Relaxed structures: amorphous Si58N33H9 at 2.258 g/cm³

A learned potential made each cell by melting and quenching, and DFT then relaxed it at 0 K.

A cell of the glass, at a fixed density (H10N36Si63), relaxed in r2SCAN+rVV10:
109
Lattice="11.8865 0 0 0 11.8865 0 0 0 11.8865" pbc="T T T"
Si 3.305 3.379 0.108
Si 1.252 8.198 0.312
N 11.481 8.816 0.34
N 2.452 9.514 0.282
N 4.897 2.615 0.392
N 4.962 9.811 0.438
N 6.452 0.249 0.506
N 2.159 2.208 0.738
N 2.714 4.986 0.731
Si 6.557 10.41 0.763
Si 8.015 3.986 0.873
Si 11.066 0.642 0.966
Si 9.177 6.214 1.009
Si 5.315 1.184 1.373
Si 10.902 4.638 1.362
Si 3.614 10.338 1.418
Si 11.311 10.017 1.558
N 3.86 0.207 1.725
N 1.643 7.341 1.815
Si 9.744 2.679 1.915
Si 1.835 5.624 2.133
Si 2.566 1.286 2.165
H 5.268 5.272 2.533
N 0.273 4.895 2.591
N 6.251 1.743 2.787
Si 6.677 3.428 2.804
N 5.209 4.302 2.826
H 6.581 6.669 2.75
N 0.63 9.732 2.787
N 3.35 9.495 2.869
Si 8.053 6.589 3.014
Si 1.926 8.534 3.048
Si 9.595 10.18 3.044
Si 7.272 10.336 3.023
N 1.345 0.604 3.247
N 2.942 2.536 3.335
Si 8.701 4.298 3.562
N 2.765 5.364 3.58
Si 3.802 3.97 3.746
H 3.887 9.701 3.704
Si 0.461 11.087 3.834
N 10.567 11.472 3.85
Si 7.208 0.664 3.862
Si 9.621 1.099 4.038
Si 1.686 1.926 4.349
Si 11.708 4.486 4.279
Si 8.421 8.59 4.264
N 2.029 7.816 4.63
N 0.31 2.873 4.726
N 9.985 4.402 4.744
Si 2.216 6.101 5.024
N 1.159 10.496 5.339
N 0.555 5.617 5.372
N 2.243 1.305 5.829
Si 11.012 2.075 5.784
Si 1.467 8.854 5.887
Si 6.363 0.708 6.006
Si 4.324 4.011 5.999
Si 9.54 4.429 6.447
N 3.174 5.443 6.378
Si 1.363 11.831 6.423
N 11.624 0.611 6.514
N 0.012 8.129 6.534
Si 8.472 8.9 6.602
Si 6.524 3.009 6.678
N 7.839 4.234 6.796
Si 11.757 6.392 6.765
Si 2.873 2.455 7
N 10.076 5.975 7.001
N 10.52 3.143 7.103
H 6.023 6.181 7.102
N 2.692 8.82 7.105
Si 8.048 11.256 7.14
H 3.195 7.936 7.159
Si 10.725 9.112 7.386
Si 10.472 11.474 7.403
Si 2.208 4.691 7.693
Si 7.097 5.449 7.848
N 2.2 11.325 7.811
Si 8.882 6.935 7.918
H 6.194 2.789 8.136
N 0.895 5.804 8.11
Si 2.475 9.763 8.512
Si 2.998 0.79 8.625
Si 10.986 2.799 8.807
H 1.27 9.353 9.28
Si 7.086 11.162 9.325
Si 10.731 0.563 9.435
Si 10.461 7.744 9.403
Si 0.976 1.523 9.565
N 3.801 9.82 9.637
Si 4.705 11.341 9.596
Si 3.507 4.386 9.763
Si 5.858 4.73 9.751
Si 0.369 6.208 9.765
H 6.13 5.926 10.625
H 4.61 0.055 10.938
Si 11.57 4.145 10.868
N 1.465 7.023 10.917
Si 7.303 0.945 11.011
Si 2.93 6.091 11.221
Si 3.855 9.061 11.208
Si 8.308 9.957 11.173
Si 9.45 0.156 11.3
Si 6.366 3.078 11.324
N 4.086 7.363 11.289
H 5.055 7.085 11.408
Si 9.921 8.196 11.559
Si 0.671 2.088 11.737

A cell of the glass, at a fixed density (H9N35Si62), relaxed in r2SCAN+rVV10:
106
Lattice="11.8112 0 0 0 11.8112 0 0 0 11.8112" pbc="T T T"
H 6.315 7.096 0.225
Si 4.758 0.005 0.311
Si 11.212 11.636 0.323
Si 4.308 8.899 0.431
Si 9.785 8.362 0.595
Si 7.07 5.918 0.668
Si 6.921 9.777 0.835
N 11.215 3.445 1.144
N 6.328 11.464 1.068
N 3.375 3.097 1.175
N 3.319 0.115 1.278
N 2.816 9.054 1.262
N 8.601 9.572 1.29
Si 2.066 10.64 1.284
Si 9.842 4.557 1.472
Si 7.512 0.822 1.616
N 3.529 6.161 1.647
N 5.621 8.826 1.6
Si 2.966 1.64 2.007
Si 9.347 11.019 2.064
N 1.291 1.701 2.256
Si 3.391 4.503 2.3
Si 2.746 7.688 2.349
Si 11.502 8.297 2.289
Si 0.495 3.214 2.505
N 1.09 7.229 2.481
N 6.866 2.147 2.615
Si 8.088 3.508 2.92
Si 6.363 5.295 2.868
N 1.726 4.44 2.966
N 4.943 4.247 3.125
Si 5.468 8.358 3.279
Si 0.531 10.356 3.306
N 3.853 1.757 3.508
Si 10.356 5.529 3.532
Si 5.401 2.6 3.603
Si 0.852 5.851 3.558
Si 0.609 1.003 3.728
N 3.754 8.371 3.724
N 6.205 6.815 3.795
N 11.441 2.514 3.907
H 6.155 9.379 4.106
Si 10.265 7.935 4.335
Si 10.161 10.441 4.259
Si 9.981 3.383 4.48
N 1.392 9.492 4.588
Si 2.827 0.933 4.685
Si 3.051 9.504 4.905
N 3.647 11.193 5.024
N 1.364 6.594 5.064
Si 0.542 8.134 5.366
Si 6.509 6.692 5.506
Si 6.198 2.522 5.887
H 1.665 6.039 5.859
Si 10.202 0.11 6.205
N 7.926 7.387 6.291
Si 4.69 11.599 6.309
Si 9.557 6.866 6.409
Si 6.979 4.63 6.55
H 1.795 3.298 6.557
Si 9.342 4.39 6.569
Si 8.081 1.223 6.711
N 5.532 7.577 6.673
N 3.15 9.187 6.68
Si 2.303 1.908 6.761
N 5.781 10.407 6.776
N 0.427 8.549 7.071
Si 4.798 8.985 7.216
Si 4.537 1.775 7.495
Si 0.483 0.599 7.745
Si 6.976 7.537 7.757
Si 1.757 9.413 7.782
Si 7.101 11.169 7.765
Si 10.64 8.403 7.897
Si 9.363 10.465 7.888
Si 9.107 2.755 8.263
H 7.343 8.811 8.427
N 1.129 10.937 8.462
Si 7.222 5.541 8.798
H 3.378 6.762 8.782
N 4.812 8.955 8.923
N 6.209 11.448 9.271
Si 10.972 1.746 9.367
N 2.08 8.907 9.445
Si 5.719 1.29 9.571
Si 3.527 7.988 9.597
Si 7.462 2.786 9.953
Si 5.637 10.004 10.012
Si 0.95 10.104 10.091
Si 10.597 9.166 10.191
Si 9.797 11.617 10.185
H 2.683 2.813 10.426
H 7.701 8.883 10.586
Si 6.274 4.684 10.72
N 6.869 9.312 10.975
N 4.798 1.452 11.09
N 4.542 4.564 11.075
H 2.242 5.666 11.188
N 4.062 7.549 11.165
Si 3.843 2.971 11.339
N 4.5 10.33 11.268
Si 8.633 1.518 11.484
Si 3.609 5.967 11.69
Si 9.222 6.157 11.675
N 0.998 10.861 11.708
Si 10.916 2.133 11.784

A cell of the glass, at a fixed density (H10N36Si63), relaxed in r2SCAN+rVV10:
109
Lattice="11.8865 0 0 0 11.8865 0 0 0 11.8865" pbc="T T T"
H 7.949 5.131 0.144
Si 6.529 5.602 0.187
Si 4.6 4.257 0.32
N 3.552 5.764 0.283
Si 0.882 2.673 0.406
H 1.701 8.115 0.856
Si 9.923 10.544 1.053
Si 10.709 2.179 1.39
Si 7.109 9.109 1.622
N 4.587 3.424 1.749
N 1.84 7.633 1.74
Si 3.213 6.576 1.772
Si 0.266 10.83 1.753
N 8.582 9.959 2.014
H 9.994 3.281 2.096
N 5.751 10.146 2.056
N 4.585 7.579 2.223
Si 6.037 6.556 2.318
Si 6.241 11.795 2.28
Si 0.658 1.14 2.451
H 5.115 0.775 2.707
N 7.141 7.799 2.8
Si 4.691 9.132 3.024
Si 4.449 4.289 3.119
N 3.076 5.441 3.073
H 1.842 2.97 3.242
Si 1.722 8.577 3.157
N 0.45 9.77 3.186
N 3.088 9.627 3.427
N 5.763 5.364 3.555
Si 8.561 10.46 3.668
N 7.371 11.744 3.69
N 10.062 11.15 3.991
H 10.621 1.863 4.473
N 4.109 3.316 4.548
N 1.584 7.425 4.465
Si 6.994 8.23 4.502
Si 11.386 10.196 4.535
Si 2.365 3.206 4.593
H 9.756 5.35 4.632
Si 2.594 6.019 4.615
N 5.556 9.188 4.562
Si 1.337 0.49 4.806
N 8.397 9.171 4.866
Si 2.836 10.514 4.922
Si 10.182 0.604 5.075
H 6.457 1.928 5.112
Si 5.614 5.73 5.225
Si 7.151 0.484 5.262
N 1.746 4.656 5.278
N 11.17 8.757 5.425
N 1.987 1.853 5.594
N 4.008 6.304 5.645
N 6.788 6.921 5.587
Si 5.152 2.903 5.832
Si 4.998 10.224 5.847
N 11.642 11.595 5.805
Si 0.864 8.134 5.877
N 8.721 0.81 5.985
N 6.092 4.279 6.145
Si 9.515 5.396 6.102
Si 9.595 8.64 6.082
N 1.809 9.613 6.055
N 6.047 11.556 6.254
H 10.583 2.69 6.483
N 9.264 7.07 6.682
Si 1.257 4.507 6.924
N 4.585 1.823 6.994
Si 2.862 1.878 7.127
Si 7.532 4.512 7.143
Si 10.966 3.946 7.205
Si 7.579 6.807 7.159
Si 3.687 6.827 7.313
N 9.641 9.88 7.319
Si 11.042 10.924 7.506
Si 1.379 6.726 7.697
Si 2.091 10.139 7.693
Si 8.806 1.002 7.763
N 2.294 3.375 7.757
Si 4.554 9.026 7.844
H 2.392 0.671 7.859
Si 5.914 0.371 7.977
N 10.398 0.441 8.278
Si 8.222 10.108 8.338
N 7.646 11.741 8.282
N 0.45 10.134 8.354
Si 6.656 8.316 8.588
Si 8.181 3.055 8.891
Si 4.56 5.47 9.017
Si 2.817 3.922 9.32
Si 10.563 3.588 9.486
Si 4.916 10.697 9.474
Si 10.849 1.249 9.783
Si 6.315 1.899 9.898
Si 1.361 7.097 10.034
Si 0.357 9.415 9.997
N 8.615 10.005 10.025
Si 4.162 2.539 10.614
Si 0.805 4.591 10.585
Si 3.307 0.181 10.693
Si 1.049 0.911 10.713
Si 3.761 6.823 10.744
Si 10.058 9.761 10.839
Si 6.102 7.595 10.871
Si 7.015 10.318 10.853
Si 1.532 10.714 11.67
Si 9.52 0.759 11.831
N 6.909 8.851 11.833
Si 7.156 0.56 11.878

A cell of the glass, at a fixed density (H10N36Si63), relaxed in r2SCAN+rVV10:
109
Lattice="11.8865 0 0 0 11.8865 0 0 0 11.8865" pbc="T T T"
N 5.802 11.275 0.013
H 4.789 2.285 0.41
Si 11.762 1.511 0.501
Si 7.357 11.724 0.653
H 3.331 10.739 0.816
N 7.218 1.528 1.122
Si 4.737 8.143 1.095
Si 8.652 2.537 1.236
Si 4.707 10.954 1.307
H 5.566 6.961 1.417
Si 5.563 1.927 1.614
Si 11.526 4.746 1.837
Si 2.384 8.005 1.772
Si 1.235 3.009 1.858
Si 11.06 8.465 2.075
N 5.271 9.506 2.136
N 7.706 10.764 2.083
Si 9.463 10.544 2.185
Si 0.328 10.692 2.161
N 4.898 0.442 2.304
Si 3.986 4.363 2.428
Si 10.715 0.656 2.498
Si 9.06 4.461 2.535
N 5.313 3.161 2.801
Si 0.624 6.709 2.829
Si 6.654 9.887 3.13
H 6.053 5.959 3.401
Si 2.056 9.854 3.422
Si 4.619 0.088 3.944
Si 8.932 2.647 3.952
H 9.832 6.145 3.972
N 7.567 8.723 4.043
N 3.741 5.098 4.089
Si 1.122 2.686 4.179
Si 9.362 9.152 4.166
N 3.302 10.903 4.205
N 7.353 1.902 4.409
Si 5.743 2.725 4.437
N 6.115 11.048 4.49
Si 5.323 5.619 4.645
N 4.497 1.514 4.894
Si 10.829 1.541 4.852
Si 7.526 0.338 5.139
Si 2.345 4.705 5.105
Si 0.976 6.629 5.186
Si 9.912 7.002 5.19
Si 9.714 11.294 5.328
N 5.946 4.164 5.381
Si 2.79 1.697 5.518
Si 1.428 8.93 5.531
Si 7.083 7.955 5.555
N 5.607 6.979 5.715
Si 2.895 10.704 5.911
N 11.341 6.522 6.061
N 8.45 7.016 6.093
Si 5.912 10.662 6.29
N 2.072 0.292 6.372
H 8.31 3.812 6.506
N 6.786 0.205 6.692
N 6.791 9.261 6.693
Si 6.902 4.124 6.852
N 4.326 10.753 6.887
Si 2.829 3.401 7.055
Si 0.016 9.421 7.378
Si 10.788 1.844 7.507
Si 5.403 6.56 7.458
H 4.181 5.738 7.576
Si 10.495 11.323 7.691
N 6.22 2.862 7.756
N 6.844 5.608 7.754
Si 8.401 6.439 7.809
Si 11.145 6.622 7.837
N 10.745 8.31 8.005
Si 1.942 0.636 8.135
Si 6.591 1.22 8.054
N 9.827 5.719 8.292
Si 0.931 2.848 8.36
Si 6.755 8.86 8.407
Si 4.643 2.702 8.5
Si 3.989 11.519 8.479
N 5.285 7.906 8.551
N 8.116 7.904 8.732
N 1.207 9.388 8.691
N 5.026 0.97 8.752
N 0.79 6.456 8.775
N 9.37 10.514 8.797
H 8.412 3.557 8.932
N 7.918 1.024 9.127
Si 9.535 8.803 9.123
Si 9.152 2.307 9.186
Si 0.757 10.957 9.326
Si 1.653 7.882 9.503
N 6.759 10.228 9.486
N 4.074 10.251 9.64
Si 4.037 8.451 9.677
Si 8.136 11.299 9.669
H 4.529 3.391 9.814
Si 0.879 4.96 9.781
H 2.256 4.988 10.371
Si 5.466 10.178 10.654
N 9.826 8.754 10.855
Si 10.086 2.88 11.297
N 4.884 8.623 11.293
Si 11.023 5.13 11.441
N 8.548 11.336 11.35
Si 1.047 8.483 11.72
Si 9.912 10.291 11.742
Si 0.275 11.029 11.675
Si 10.724 7.546 11.779

A cell of the glass, at a fixed density (H10N36Si63), relaxed in r2SCAN+rVV10:
109
Lattice="11.8865 0 0 0 11.8865 0 0 0 11.8865" pbc="T T T"
N 4.065 0.483 0.246
N 2.458 6.198 0.413
Si 9.501 0.181 0.466
Si 6.949 0.444 0.651
Si 6.016 2.903 0.68
N 6.993 6.507 0.677
Si 0.117 8.617 0.924
Si 9.858 9.783 0.857
Si 1.953 4.57 0.992
Si 2.469 9.384 0.974
Si 8.153 5.15 1.065
Si 10.815 1.675 1.63
N 7.196 3.819 1.633
Si 3.351 7.276 1.604
Si 11.078 5.861 1.664
Si 3.777 1.131 1.76
H 9.931 2.855 1.85
Si 3.895 3.53 1.862
Si 5.76 6.904 2
N 0.553 4.74 2.079
N 11.755 7.402 2.194
N 9.461 5.395 2.335
Si 3.383 10.899 2.697
Si 5.909 11.109 2.799
Si 8.855 9.634 2.992
Si 6.862 3.723 3.385
Si 4.911 5.116 3.459
Si 6.789 8.686 3.486
Si 5.633 1.495 3.616
Si 11.069 0.757 3.746
Si 0.555 4.361 3.821
Si 0.486 7.448 3.859
Si 9.055 4.775 4
H 2.629 1.322 4.052
Si 2.969 7.051 4.332
N 2.599 10.599 4.288
N 11.872 5.863 4.545
Si 10.769 2.982 4.649
Si 0.872 11.144 4.582
Si 9.33 11.232 4.636
Si 3.674 1.842 5.004
N 11.208 8.185 4.973
N 6.815 8.168 5.174
N 9.128 6.116 5.285
N 4.038 8.258 5.251
Si 2.284 3.741 5.398
Si 11.042 9.8 5.525
Si 10.775 6.64 5.628
Si 3.168 9.713 5.691
H 5.162 4.028 5.965
Si 7.879 7.052 6.074
Si 5.431 7.631 6.123
H 1.915 9.258 6.365
Si 0.378 2.737 6.503
Si 2.513 5.847 6.538
Si 0.834 0.433 6.638
N 6.451 6.211 6.598
Si 3.173 0.519 6.904
N 3.958 10.749 6.914
Si 5.417 4.911 7.109
N 4.081 6.087 7.441
N 11.051 6.81 7.37
N 10.914 9.675 7.368
N 8.479 8.059 7.464
N 5.425 8.413 7.894
Si 10.19 8.177 8.041
Si 0.53 6 8.163
Si 4.937 10.194 8.238
Si 11.547 11.04 8.221
Si 7.194 8.824 8.44
N 6.636 10.503 8.379
N 5.591 3.877 8.493
H 8.204 1.785 8.554
Si 0.214 3.72 8.583
Si 4.548 7.127 8.812
Si 3.179 1.53 9.04
N 7.41 1.413 9.064
Si 6.038 2.423 9.413
N 4.816 1.209 9.513
Si 7.369 11.59 9.517
H 2.303 0.544 9.746
N 8.912 10.808 9.695
N 0.854 6.601 9.822
N 10.348 8.226 9.791
H 1.635 9.773 9.778
N 4.207 10.421 9.82
Si 2.201 3.54 9.911
H 9.06 5.496 9.88
N 5.669 6.324 9.909
N 3.327 7.743 9.862
Si 5.101 4.687 9.991
N 3.326 4.901 10.023
Si 10.192 0.14 10.053
Si 10.573 2.716 10.107
N 7.563 8.378 10.104
Si 2.953 9.383 10.43
Si 9.056 9.215 10.548
Si 2.465 6.374 10.556
Si 4.795 11.849 10.747
Si 11.477 7.296 10.847
N 5.937 3.439 10.888
N 6.492 11.584 11.015
Si 9.585 4.816 11.107
Si 6.508 7.352 11.085
H 0.959 0.889 11.413
N 1.505 3.497 11.549
H 5.508 8.31 11.61
Si 0.324 2.205 11.73
N 10.785 5.959 11.804

A cell of the glass, at a fixed density (H9N35Si62), relaxed in r2SCAN+rVV10:
106
Lattice="11.8112 0 0 0 11.8112 0 0 0 11.8112" pbc="T T T"
N 10.723 4.78 0.145
Si 3.092 3.229 0.323
N 7.892 3.783 0.254
H 9.116 7.015 0.302
N 3.357 4.981 0.484
Si 3.114 8.401 0.525
Si 8.553 8.365 0.453
Si 5.18 2.145 0.643
Si 1.36 10.747 0.563
Si 0.218 7.826 0.704
Si 9.546 3.657 0.77
N 6.891 8.135 0.801
N 1.84 7.287 0.871
N 0.136 9.543 0.929
N 10.212 2.038 0.986
N 5.959 5.559 1.337
Si 10.49 10.361 1.385
Si 6.604 3.933 1.514
Si 2.322 5.816 1.62
Si 11.217 5.224 1.754
N 9.386 9.092 1.825
N 11.104 6.943 1.912
N 2.05 11.306 2.046
N 1.024 4.739 2.097
Si 6.702 6.937 2.103
N 3.629 8.97 2.099
Si 5.102 0.623 2.419
Si 1.715 3.143 2.371
N 9.897 4.278 2.422
N 11.066 11.634 2.429
Si 10.651 1.57 2.605
Si 3.549 10.63 2.638
N 8.31 6.568 2.775
Si 9.754 7.65 2.78
N 0.577 1.928 2.855
Si 0.865 0.206 3.053
N 3.148 6.242 3.088
N 7.231 3.848 3.175
Si 3.971 7.754 3.292
Si 8.601 4.903 3.379
N 5.691 7.48 3.43
N 3.002 3.384 3.571
Si 6.986 0.639 3.91
Si 4.178 2.131 4.072
H 3.464 10.571 4.125
Si 3.586 4.936 4.191
H 5.071 4.908 4.163
H 0.348 9.405 4.383
Si 6.37 2.868 4.493
N 10.111 7.803 4.472
H 1.12 11.677 4.467
Si 9.244 1.351 4.578
H 3.601 8.3 4.625
N 9.04 5.058 5.048
Si 6.013 7.898 5.092
Si 6.466 10.597 5.3
Si 11.091 9.009 5.35
Si 9.097 6.763 5.507
N 7.57 7.521 5.707
N 8.075 10.224 5.896
Si 9.608 11.028 5.994
Si 9.215 3.624 6.123
Si 4.077 1.308 6.377
Si 3.313 5.19 6.591
Si 7.634 8.858 6.847
Si 6.166 2.553 6.974
Si 11.456 3.502 7.121
Si 4.938 6.922 7.185
Si 1.104 5.545 7.287
Si 5.37 11.285 7.255
Si 0.209 7.867 7.363
Si 9.855 7.192 7.613
Si 3.931 3.147 7.859
N 8.769 8.553 8.083
Si 5.522 9.048 8.123
Si 7.848 3.981 8.244
Si 9.45 0.061 8.285
Si 7.019 0.735 8.441
Si 11.399 1.5 8.35
Si 6.395 5.754 8.945
H 3.097 9.527 8.893
Si 9.189 5.645 9.144
Si 0.693 4.374 9.263
Si 7.876 8.27 9.542
N 7.781 6.584 9.674
Si 11.78 8.744 9.652
N 6.237 8.806 9.742
Si 1.4 0.609 9.811
Si 2.511 2.787 9.795
Si 2.017 10.003 9.802
Si 5.647 1.747 10.123
Si 9.899 10.291 10.211
H 10.568 1.628 10.368
N 5.669 5.06 10.427
Si 6.907 3.679 10.516
Si 11.028 5.705 10.533
N 8.744 9.116 10.747
N 11.56 7.395 10.859
Si 5.719 8.658 11.417
N 0.709 0.325 11.455
N 2.546 9.832 11.489
Si 10.834 0.887 11.645
N 4.42 7.5 11.611
N 9.985 11.201 11.732
Si 4.84 5.778 11.795
H 5.201 9.988 11.794
